Relaxed crystal structures

SrAl47Si16 (I4/mmm), relaxed in r2SCAN:
{"group": "I4/mmm", "cell": {"a": 11.263, "c": 15.89}, "sites": [["Sr", "2a", 0, 0, 0], ["Al", "2b", 0, 0, 0.5], ["Al", "4c", 0, 0.5, 0], ["Al", "4d", 0, 0.5, 0.25], ["Al", "4e", 0, 0, 0.253], ["Al", "8f", 0.25, 0.25, 0.25], ["Al", "8h", 0.2455, 0.2455, 0], ["Al", "16m", 0.1297, 0.1297, 0.1358], ["Al", "16m", 0.3745, 0.3745, 0.1228], ["Al", "32o", 0.1257, 0.3767, 0.1252], ["Si", "8i", 0.2665, 0, 0], ["Si", "8j", 0.2511, 0.5, 0], ["Si", "16n", 0, 0.2518, 0.2539]]}

Al47PbSi16 (I4/mmm), relaxed in r2SCAN:
{"group": "I4/mmm", "cell": {"a": 11.236, "c": 15.867}, "sites": [["Pb", "2a", 0, 0, 0], ["Al", "2b", 0, 0, 0.5], ["Al", "4c", 0, 0.5, 0], ["Al", "4d", 0, 0.5, 0.25], ["Al", "4e", 0, 0, 0.2519], ["Al", "8f", 0.25, 0.25, 0.25], ["Al", "8h", 0.2484, 0.2484, 0], ["Al", "16m", 0.1286, 0.1286, 0.1319], ["Al", "16m", 0.3748, 0.3748, 0.1242], ["Al", "32o", 0.1257, 0.3762, 0.1254], ["Si", "8i", 0.2675, 0, 0], ["Si", "8j", 0.2505, 0.5, 0], ["Si", "16n", 0, 0.2512, 0.2519]]}

Al47PbSi16 (I4/mmm), relaxed in PBEsol:
{"group": "I4/mmm", "cell": {"a": 11.29, "c": 15.948}, "sites": [["Pb", "2a", 0, 0, 0], ["Al", "2b", 0, 0, 0.5], ["Al", "4c", 0, 0.5, 0], ["Al", "4d", 0, 0.5, 0.25], ["Al", "4e", 0, 0, 0.2521], ["Al", "8f", 0.25, 0.25, 0.25], ["Al", "8h", 0.2481, 0.2481, 0], ["Al", "16m", 0.1285, 0.1285, 0.1317], ["Al", "16m", 0.3748, 0.3748, 0.124], ["Al", "32o", 0.1257, 0.3761, 0.1255], ["Si", "8i", 0.2665, 0, 0], ["Si", "8j", 0.2503, 0.5, 0], ["Si", "16n", 0, 0.2513, 0.2519]]}

LaAl47Si16 (I4/mmm), relaxed in r2SCAN:
{"group": "I4/mmm", "cell": {"a": 11.28, "c": 15.849}, "sites": [["La", "2a", 0, 0, 0], ["Al", "2b", 0, 0, 0.5], ["Al", "4c", 0, 0.5, 0], ["Al", "4d", 0, 0.5, 0.25], ["Al", "4e", 0, 0, 0.2529], ["Al", "8f", 0.25, 0.25, 0.25], ["Al", "8h", 0.245, 0.245, 0], ["Al", "16m", 0.1299, 0.1299, 0.1358], ["Al", "16m", 0.3745, 0.3745, 0.1229], ["Al", "32o", 0.1258, 0.3768, 0.125], ["Si", "8i", 0.2669, 0, 0], ["Si", "8j", 0.2519, 0.5, 0], ["Si", "16n", 0, 0.252, 0.2537]]}

LaAl44Si15 (P4/m), relaxed in r2SCAN:
{"group": "P4/m", "cell": {"a": 8.822, "c": 12.192}, "sites": [["La", "1a", 0, 0, 0], ["Al", "4j", 0.1942, 0.3801, 0], ["Al", "2g", 0, 0, 0.3417], ["Al", "8l", 0.204, 0.407, 0.3363], ["Al", "8l", 0.1058, 0.2061, 0.1863], ["Al", "8l", 0.4052, 0.3012, 0.1643], ["Al", "4i", 0, 0.5, 0.1712], ["Al", "4k", 0.0999, 0.2039, 0.5], ["Al", "4k", 0.3971, 0.3038, 0.5], ["Al", "2f", 0, 0.5, 0.5], ["Si", "4j", 0.3293, 0.1085, 0], ["Si", "1c", 0.5, 0.5, 0], ["Si", "8l", 0.3019, 0.1021, 0.3402], ["Si", "2h", 0.5, 0.5, 0.3314]]}

LaGaAl44Si14 (P4/m), relaxed in r2SCAN:
{"group": "P4/m", "cell": {"a": 8.842, "c": 12.161}, "sites": [["La", "1a", 0, 0, 0], ["Al", "4j", 0.1915, 0.3805, 0], ["Al", "2g", 0, 0, 0.3406], ["Al", "8l", 0.2043, 0.4066, 0.3365], ["Al", "8l", 0.1057, 0.207, 0.1857], ["Al", "8l", 0.4041, 0.3005, 0.1661], ["Al", "4i", 0, 0.5, 0.1708], ["Al", "4k", 0.1001, 0.203, 0.5], ["Al", "4k", 0.3974, 0.3043, 0.5], ["Al", "2f", 0, 0.5, 0.5], ["Si", "4j", 0.3282, 0.1089, 0], ["Ga", "1c", 0.5, 0.5, 0], ["Si", "8l", 0.3015, 0.1007, 0.3397], ["Si", "2h", 0.5, 0.5, 0.3309]]}

ThGaAl44Si14 (P4/m), relaxed in r2SCAN:
{"group": "P4/m", "cell": {"a": 8.843, "c": 12.14}, "sites": [["Th", "1a", 0, 0, 0], ["Al", "4j", 0.1909, 0.3821, 0], ["Al", "2g", 0, 0, 0.3409], ["Al", "8l", 0.2043, 0.4066, 0.3363], ["Al", "8l", 0.1057, 0.2064, 0.1855], ["Al", "8l", 0.4039, 0.3003, 0.1656], ["Al", "4i", 0, 0.5, 0.1702], ["Al", "4k", 0.1001, 0.203, 0.5], ["Al", "4k", 0.3973, 0.3042, 0.5], ["Al", "2f", 0, 0.5, 0.5], ["Si", "4j", 0.3244, 0.1085, 0], ["Ga", "1c", 0.5, 0.5, 0], ["Si", "8l", 0.3015, 0.1008, 0.3394], ["Si", "2h", 0.5, 0.5, 0.3311]]}

ThMgAl44Si14 (P4/m), relaxed in r2SCAN:
{"group": "P4/m", "cell": {"a": 8.799, "c": 12.347}, "sites": [["Th", "1a", 0, 0, 0], ["Al", "4j", 0.1885, 0.3729, 0], ["Al", "2g", 0, 0, 0.3457], ["Al", "8l", 0.2026, 0.4067, 0.3371], ["Al", "8l", 0.103, 0.2036, 0.1886], ["Al", "8l", 0.4022, 0.299, 0.1692], ["Al", "4i", 0, 0.5, 0.171], ["Al", "4k", 0.1011, 0.2041, 0.5], ["Al", "4k", 0.3974, 0.303, 0.5], ["Al", "2f", 0, 0.5, 0.5], ["Si", "4j", 0.3313, 0.1089, 0], ["Mg", "1c", 0.5, 0.5, 0], ["Si", "8l", 0.301, 0.0999, 0.3422], ["Si", "2h", 0.5, 0.5, 0.3379]]}

NdMgAl44Si14 (P4/m), relaxed in r2SCAN:
{"group": "P4/m", "cell": {"a": 8.83, "c": 12.218}, "sites": [["Nd", "1a", 0, 0, 0], ["Al", "4j", 0.1898, 0.3794, 0], ["Al", "2g", 0, 0, 0.3431], ["Al", "8l", 0.2022, 0.4063, 0.3367], ["Al", "8l", 0.1029, 0.2046, 0.1849], ["Al", "8l", 0.401, 0.2994, 0.1695], ["Al", "4i", 0, 0.5, 0.17], ["Al", "4k", 0.1015, 0.2031, 0.5], ["Al", "4k", 0.3975, 0.3024, 0.5], ["Al", "2f", 0, 0.5, 0.5], ["Si", "4j", 0.3253, 0.1079, 0], ["Mg", "1c", 0.5, 0.5, 0], ["Si", "8l", 0.3008, 0.0991, 0.3401], ["Si", "2h", 0.5, 0.5, 0.3385]]}

LiThAl44Si14 (P4/m), relaxed in r2SCAN:
{"group": "P4/m", "cell": {"a": 8.789, "c": 12.308}, "sites": [["Th", "1a", 0, 0, 0], ["Al", "4j", 0.1924, 0.3762, 0], ["Al", "2g", 0, 0, 0.3446], ["Al", "8l", 0.2039, 0.4067, 0.3363], ["Al", "8l", 0.1052, 0.2037, 0.1876], ["Al", "8l", 0.4051, 0.3009, 0.165], ["Al", "4i", 0, 0.5, 0.1713], ["Al", "4k", 0.1006, 0.2042, 0.5], ["Al", "4k", 0.3975, 0.3031, 0.5], ["Al", "2f", 0, 0.5, 0.5], ["Si", "4j", 0.3298, 0.1061, 0], ["Li", "1c", 0.5, 0.5, 0], ["Si", "8l", 0.3012, 0.1, 0.3417], ["Si", "2h", 0.5, 0.5, 0.3366]]}

ThMgAl44Si14 (P4/m), relaxed in PBEsol:
{"group": "P4/m", "cell": {"a": 8.843, "c": 12.366}, "sites": [["Th", "1a", 0, 0, 0], ["Al", "4j", 0.1882, 0.3756, 0], ["Al", "2g", 0, 0, 0.3452], ["Al", "8l", 0.2024, 0.4064, 0.3365], ["Al", "8l", 0.1025, 0.2035, 0.1866], ["Al", "8l", 0.4011, 0.299, 0.1691], ["Al", "4i", 0, 0.5, 0.1703], ["Al", "4k", 0.1015, 0.204, 0.5], ["Al", "4k", 0.3973, 0.3029, 0.5], ["Al", "2f", 0, 0.5, 0.5], ["Si", "4j", 0.3269, 0.1081, 0], ["Mg", "1c", 0.5, 0.5, 0], ["Si", "8l", 0.3012, 0.0995, 0.3411], ["Si", "2h", 0.5, 0.5, 0.3375]]}

ThMgAl44Si14 (P4/m), relaxed in r2SCAN:
{"group": "P4/m", "cell": {"a": 8.743, "c": 12.699}, "sites": [["Mg", "1a", 0, 0, 0], ["Al", "4j", 0.1261, 0.4113, 0], ["Al", "2g", 0, 0, 0.3353], ["Al", "8l", 0.2013, 0.394, 0.3437], ["Al", "8l", 0.107, 0.1999, 0.1753], ["Al", "8l", 0.4063, 0.2979, 0.1893], ["Al", "4i", 0, 0.5, 0.1905], ["Al", "4k", 0.099, 0.1968, 0.5], ["Al", "4k", 0.4007, 0.2959, 0.5], ["Al", "2f", 0, 0.5, 0.5], ["Si", "4j", 0.2938, 0.1763, 0], ["Th", "1c", 0.5, 0.5, 0], ["Si", "8l", 0.2993, 0.0961, 0.3425], ["Si", "2h", 0.5, 0.5, 0.3541]]}

ThMgAl48Si10 (P4/m), relaxed in r2SCAN:
{"group": "P4/m", "cell": {"a": 8.847, "c": 12.35}, "sites": [["Mg", "1a", 0, 0, 0], ["Al", "4j", 0.1675, 0.3965, 0], ["Al", "2g", 0, 0, 0.3352], ["Al", "8l", 0.1966, 0.3975, 0.3404], ["Al", "8l", 0.0938, 0.2025, 0.1724], ["Al", "8l", 0.3974, 0.2959, 0.1858], ["Al", "4i", 0, 0.5, 0.1755], ["Al", "4k", 0.1007, 0.1965, 0.5], ["Al", "4k", 0.4, 0.2983, 0.5], ["Al", "2f", 0, 0.5, 0.5], ["Al", "4j", 0.3031, 0.1253, 0], ["Th", "1c", 0.5, 0.5, 0], ["Si", "8l", 0.298, 0.0985, 0.3406], ["Si", "2h", 0.5, 0.5, 0.3484]]}

ThMgAl44Si14 (P4), relaxed in r2SCAN:
{"group": "P4", "cell": {"a": 8.846, "c": 12.189}, "sites": [["Th", "1a", 0, 0, 0.0019], ["Mg", "1a", 0, 0, 0.336], ["Al", "1a", 0, 0, 0.6575], ["Al", "1b", 0.5, 0.5, -0.001], ["Al", "4d", 0.1937, 0.3838, -0.0019], ["Al", "4d", 0.2038, 0.4066, 0.337], ["Al", "4d", 0.2037, 0.4072, 0.6645], ["Al", "4d", 0.111, 0.2107, 0.1817], ["Al", "4d", 0.1044, 0.2053, 0.8146], ["Al", "4d", 0.4062, 0.3012, 0.165], ["Al", "4d", 0.4024, 0.3008, 0.8337], ["Al", "2c", 0, 0.5, 0.1697], ["Al", "2c", 0, 0.5, 0.8299], ["Al", "4d", 0.1012, 0.2057, 0.5022], ["Al", "4d", 0.3971, 0.3038, 0.5009], ["Al", "2c", 0, 0.5, 0.5013], ["Si", "4d", 0.3244, 0.1074, 1.0002], ["Si", "4d", 0.305, 0.1011, 0.3408], ["Si", "4d", 0.3023, 0.1014, 0.6608], ["Si", "1b", 0.5, 0.5, 0.3351], ["Si", "1b", 0.5, 0.5, 0.6663]]}

ThMgAl44Si14 (P2), relaxed in r2SCAN:
{"group": "P2", "cell": {"a": 8.636, "b": 12.871, "c": 8.715, "beta": 89.61}, "sites": [["Th", "1a", 0, 0.0003, 0], ["Mg", "1c", 0.5, 0.1592, 0], ["Al", "1a", 0, 0.3529, 0], ["Al", "1a", 0, 0.6546, 0], ["Al", "1b", 0, 0.1781, 0.5], ["Al", "1c", 0.5, 0.4971, 0], ["Al", "1c", 0.5, 0.7926, 0], ["Al", "1d", 0.5, 0.3398, 0.5], ["Al", "1d", 0.5, 0.6521, 0.5], ["Al", "1d", 0.5, 0.9845, 0.5], ["Al", "2e", 0.0857, 0.9798, 0.6326], ["Al", "2e", 0.0986, 0.4982, 0.2051], ["Al", "2e", 0.1021, 0.3385, 0.6957], ["Al", "2e", 0.1008, 0.6551, 0.7023], ["Al", "2e", 0.1008, 0.1912, 0.1973], ["Al", "2e", 0.1059, 0.8196, 0.2128], ["Al", "2e", 0.1998, 0.3411, 0.4017], ["Al", "2e", 0.2008, 0.655, 0.4038], ["Al", "2e", 0.2173, 0.0277, 0.3518], ["Al", "2e", 0.2953, 0.6496, 0.1037], ["Al", "2e", 0.3, 0.4962, 0.599], ["Al", "2e", 0.3026, 0.821, 0.6006], ["Al", "2e", 0.3058, 0.1656, 0.5986], ["Al", "2e", 0.3026, 0.3433, 0.1006], ["Al", "2e", 0.3423, 0.9995, 0.7959], ["Al", "2e", 0.3622, 0.9596, 0.1022], ["Al", "2e", 0.398, 0.3402, 0.7997], ["Al", "2e", 0.4, 0.6515, 0.7961], ["Si", "1b", 0, 0.4992, 0.5], ["Si", "1b", 0, 0.7985, 0.5], ["Si", "2e", 0.193, 0.1991, 0.9024], ["Si", "2e", 0.1991, 0.8039, 0.9061], ["Si", "2e", 0.2008, 0.5, 0.899], ["Si", "2e", 0.4008, 0.4985, 0.2997], ["Si", "2e", 0.4006, 0.1985, 0.3045], ["Si", "2e", 0.4015, 0.8018, 0.3049]]}
